Relaxed surfaces of Nb3Ir5 (Amm2)

Miller indices refer to the conventional cell with roughly a = 4.5 Å, b = 5.6 Å, c = 9.7 Å. A slab's termination, or an adsorbate's site, needn't be the most stable one. Unless it was free, the lattice is the bulk crystal's, which may come from another functional.

A (100) slab (10 Ir and 6 Nb atoms), relaxed in RPBE with the first 8 atoms held:
16
Lattice="5.6542 0 0 2.8207 4.9004 0 0 0 21.6244" pbc="T T F"
Nb 1.196 0.692 6.085
Ir 4.081 0.795 6.209
Ir 2.725 3.14 6.209
Nb 5.67 3.278 6.277
Nb 2.925 1.692 8.421
Ir 5.679 1.65 8.421
Ir 4.263 4.099 8.421
Ir 7.089 4.099 8.421
Ir 4.181 0.774 10.718
Ir 2.757 3.237 10.718
Nb 5.639 3.261 10.73
Nb 1.333 0.771 10.772
Nb 2.942 1.701 12.923
Ir 5.706 1.68 12.918
Ir 4.303 4.107 12.918
Ir 7.04 4.071 12.888

A (100) slab with CO added as an adsorbate (1 C, 10 Ir, 6 Nb and 1 O atoms), relaxed in RPBE with the first 8 atoms held:
18
Lattice="5.6542 0 0 2.8207 4.9004 0 0 0 21.6244" pbc="T T F"
Nb 1.196 0.692 6.085
Ir 4.081 0.795 6.209
Ir 2.725 3.14 6.209
Nb 5.67 3.278 6.277
Nb 2.925 1.692 8.421
Ir 5.679 1.65 8.421
Ir 4.263 4.099 8.421
Ir 7.089 4.099 8.421
Ir 4.175 0.775 10.728
Ir 2.754 3.231 10.728
Nb 5.648 3.266 10.707
Nb 1.329 0.769 10.756
Nb 2.921 1.689 12.903
Ir 5.715 1.691 12.885
Ir 4.317 4.11 12.885
Ir 7.15 4.135 13.086
C 7.066 4.085 14.949
O 7.014 4.056 16.113

A (100) slab with CO added as an adsorbate (1 C, 10 Ir, 6 Nb and 1 O atoms), relaxed in RPBE with the first 8 atoms held:
18
Lattice="5.6542 0 0 2.8207 4.9004 0 0 0 21.6244" pbc="T T F"
Nb 2.943 1.701 6.228
Ir 5.712 1.68 6.241
Ir 4.305 4.113 6.241
Ir 7.043 4.073 6.251
Nb 1.338 0.774 8.421
Ir 4.195 0.761 8.421
Ir 2.752 3.256 8.421
Nb 5.656 3.271 8.421
Ir 5.722 1.631 10.716
Nb 2.931 1.668 10.732
Ir 4.243 4.083 10.734
Ir 7.109 4.102 10.76
Nb 5.612 3.279 12.835
Ir 4.078 0.813 12.92
Nb 1.312 0.791 13.019
Ir 2.767 3.33 13.151
C 2.73 3.172 15.006
O 2.7 3.078 16.17

A (100) slab with CO added as an adsorbate (1 C, 10 Ir, 6 Nb and 1 O atoms), relaxed in RPBE with the first 8 atoms held:
18
Lattice="5.6542 0 0 2.8207 4.9004 0 0 0 21.6244" pbc="T T F"
Nb 2.943 1.701 6.228
Ir 5.712 1.68 6.241
Ir 4.305 4.113 6.241
Ir 7.043 4.073 6.251
Nb 1.338 0.774 8.421
Ir 4.195 0.761 8.421
Ir 2.752 3.256 8.421
Nb 5.656 3.271 8.421
Ir 5.704 1.639 10.739
Nb 2.902 1.678 10.724
Ir 4.266 4.126 10.739
Ir 7.106 4.109 10.722
Nb 5.677 3.283 12.831
Ir 4.171 0.804 12.967
Ir 2.777 3.214 12.967
Nb 1.172 0.678 13.241
C 3.006 1.738 14.302
O 2.112 1.221 15.081
